Relaxed crystal structures

NaTl2CoCl6 (Fm-3m), no spin, relaxed in r2SCAN+rVV10:
{"group": "Fm-3m", "cell": {"a": 9.807}, "sites": [["Tl", "8c", 0.25, 0.25, 0.25], ["Na", "4b", 0.5, 0.5, 0.5], ["Co", "4a", 0, 0, 0], ["Cl", "24e", 0.2292, 0, 0]]}

TlNiCl3 (R-3m), relaxed in r2SCAN+rVV10:
{"group": "R-3m", "cell": {"a": 6.786, "c": 25.591}, "sites": [["Tl", "3a", 0, 0, 0], ["Tl", "6c", 0, 0, 0.2251], ["Ni", "3b", 0, 0, 0.5], ["Ni", "6c", 0, 0, 0.3869], ["Cl", "9e", 0.5, 0, 0], ["Cl", "18h", 0.1725, 0.8275, 0.1098]]}

TlNiCl3 (P63/mmc), relaxed in r2SCAN+rVV10:
{"group": "P6_3/mmc", "cell": {"a": 6.785, "c": 11.272}, "sites": [["Tl", "2a", 0, 0, 0], ["Tl", "2c", "1/3", "2/3", 0.25], ["Ni", "4f", "1/3", "2/3", 0.6208], ["Cl", "6g", 0.5, 0, 0], ["Cl", "6h", 0.827, 0.654, 0.25]]}
